Relaxed crystal structures

Rb4Mn3F12 (I41/amd), relaxed in r2SCAN+U:
{"group": "I4_1/amd", "origin": 1, "cell": {"a": 8.508, "c": 16.777}, "sites": [["Rb", "16f", 0.2714, 0.25, 0.125], ["Mn", "4a", 0, 0, 0], ["Mn", "8e", 0, 0, 0.2422], ["F", "8e", 0, 0, 0.128], ["F", "8e", 0, 0, 0.3528], ["F", "16h", 0, 0.254, 0.2439], ["F", "16h", 0, 0.2156, 0.7584]]}

Rb8Mn4F19 (Pm-3m), relaxed in r2SCAN+U:
{"group": "Pm-3m", "cell": {"a": 8.322}, "sites": [["Rb", "8g", 0.2576, 0.2576, 0.2576], ["Mn", "1a", 0, 0, 0], ["Mn", "3d", 0.5, 0, 0], ["F", "6e", 0.249, 0, 0], ["F", "12h", 0.224, 0.5, 0], ["F", "1b", 0.5, 0.5, 0.5]]}

Rb5Mn3F14 (I4/mmm), relaxed in r2SCAN+U:
{"group": "I4/mmm", "cell": {"a": 8.198, "c": 11.519}, "sites": [["Rb", "2b", 0, 0, 0.5], ["Rb", "8f", 0.25, 0.25, 0.25], ["Mn", "2a", 0, 0, 0], ["Mn", "4c", 0, 0.5, 0], ["F", "4e", 0, 0, 0.1611], ["F", "8i", 0.2423, 0, 0], ["F", "16n", 0, 0.3346, 0.3888]]}

Rb2Mn3F6 (R-3m), relaxed in r2SCAN+U:
{"group": "R-3m", "cell": {"a": 5.991, "c": 31.301}, "sites": [["Rb", "6c", 0, 0, 0.1966], ["Mn", "3a", 0, 0, 0], ["Mn", "6c", 0, 0, 0.086], ["F", "18h", 0.1609, -0.1609, 0.1138]]}

Rb7Mn4F18 (R3m), relaxed in r2SCAN+U:
{"group": "R3m", "cell": {"a": 12.381, "c": 13.964}, "sites": [["Rb", "3a", 0, 0, 0.75], ["Rb", "9b", 0.154, 0.308, 0.0879], ["Rb", "9b", 0.8443, 0.6886, 0.9078], ["Mn", "3a", 0, 0, 0.007], ["Mn", "9b", 0.83, 0.66, 0.1626], ["F", "9b", 0.9145, 0.829, 0.0788], ["F", "9b", 0.0779, 0.1558, 0.9129], ["F", "18c", 0.9679, 0.719, 0.2414], ["F", "18c", 0.6905, 0.5909, 0.0829]]}

Rb8Mn4F19 (P4mm), relaxed in r2SCAN+U:
{"group": "P4mm", "cell": {"a": 8.346, "c": 8.426}, "sites": [["Rb", "4d", 0.2458, 0.2458, 0.254], ["Rb", "4d", 0.2662, 0.2662, 0.7496], ["Mn", "1a", 0, 0, -0.0009], ["Mn", "1a", 0, 0, 0.5078], ["Mn", "2c", 0.5, 0, 0.008], ["F", "1a", 0, 0, 0.2518], ["F", "1a", 0, 0, 0.755], ["F", "4e", 0.2484, 0, 0.0082], ["F", "4e", 0.223, 0, 0.5039], ["F", "4f", 0.2227, 0.5, 0.0109], ["F", "2c", 0.5, 0, 0.2299], ["F", "2c", 0.5, 0, 0.7873], ["F", "1b", 0.5, 0.5, 0.6267]]}

Rb8Mn4F19 (Pm-3m), relaxed in HSE06:
{"group": "Pm-3m", "cell": {"a": 8.411}, "sites": [["Rb", "8g", 0.2564, 0.2564, 0.2564], ["Mn", "1a", 0, 0, 0], ["Mn", "3d", 0.5, 0, 0], ["F", "6e", 0.2486, 0, 0], ["F", "12h", 0.2202, 0.5, 0], ["F", "1b", 0.5, 0.5, 0.5]]}
